Relaxed surfaces of TiNb4S8 (R3m)

Miller indices refer to the conventional cell with roughly a = 6.7 Å, c = 18.5 Å. A slab's termination, or an adsorbate's site, needn't be the most stable one. Unless it was free, the lattice is the bulk crystal's, which may come from another functional.

A (0001) slab (16 Nb, 32 S and 4 Ti atoms), relaxed in r2SCAN with the first 18 atoms held:
52
Lattice="6.702 0 0 0 11.6081 0 0 0 26.8277" pbc="T T F"
S 0 1.94 11.843
S 3.351 1.935 11.849
S 1.671 4.834 11.843
S 5.031 4.834 11.843
S 0 7.739 11.849
S 3.351 7.744 11.843
S 1.68 10.638 11.843
S 5.022 10.638 11.843
Ti 0 3.869 13.414
Ti 3.351 9.673 13.414
S 0 0 14.73
S 3.351 0.026 14.738
S 1.698 2.889 14.738
S 5.004 2.889 14.738
S 0 5.831 14.738
S 3.351 5.804 14.73
S 1.653 8.693 14.738
S 5.049 8.693 14.738
Ti 0 0.024 7.989
S 3.351 1.954 8.671
S 0 2.108 8.681
S 1.691 4.866 8.739
S 5.011 4.866 8.739
S 0 7.714 8.688
S 3.351 7.7 8.731
S 1.787 10.539 8.667
S 4.915 10.539 8.667
Nb 1.743 0.99 10.26
Nb 4.959 0.99 10.26
Nb 3.351 3.825 10.282
Nb 0 3.933 10.279
Nb 1.644 6.797 10.285
Nb 5.058 6.797 10.285
Nb 0 9.587 10.269
Nb 3.351 9.613 10.292
Nb 0 1.886 16.29
Nb 3.351 1.923 16.262
Nb 1.691 4.86 16.293
Nb 5.011 4.86 16.293
Nb 0 7.746 16.314
Nb 3.351 7.734 16.292
Nb 1.651 10.635 16.299
Nb 5.051 10.635 16.299
S 0 5.823 17.846
S 1.644 2.927 17.906
S 5.058 2.927 17.906
S 3.351 5.818 17.858
S 1.671 8.695 17.858
S 5.031 8.695 17.858
S 3.351 11.546 17.903
S 0 11.599 17.872
Ti 3.351 1.916 19.028

A (0001) slab (8 Nb, 16 S and 2 Ti atoms), relaxed in r2SCAN with the first 13 atoms held:
26
Lattice="6.702 0 0 -3.351 5.8041 0 0 0 25.2626" pbc="T T F"
Nb 1.71 0.987 10.279
Nb 4.992 0.987 10.279
Nb 3.351 3.829 10.279
Nb 0 3.869 10.266
S 0 1.94 11.843
S 3.351 1.935 11.849
S -1.671 4.834 11.843
S 1.671 4.834 11.843
Ti 0 3.869 13.414
S 0 0 14.73
S 3.351 0.026 14.738
S 1.698 2.889 14.738
S 5.004 2.889 14.738
Ti 0 0 7.857
S 3.351 1.935 8.689
S 0 2.047 8.663
S -1.578 4.781 8.663
S 1.578 4.781 8.663
Nb 0 1.91 16.289
Nb 3.351 1.935 16.3
Nb -1.697 4.849 16.289
Nb 1.697 4.849 16.289
S 0 0 17.847
S -1.673 2.904 17.835
S 1.673 2.904 17.835
S 0 5.801 17.835
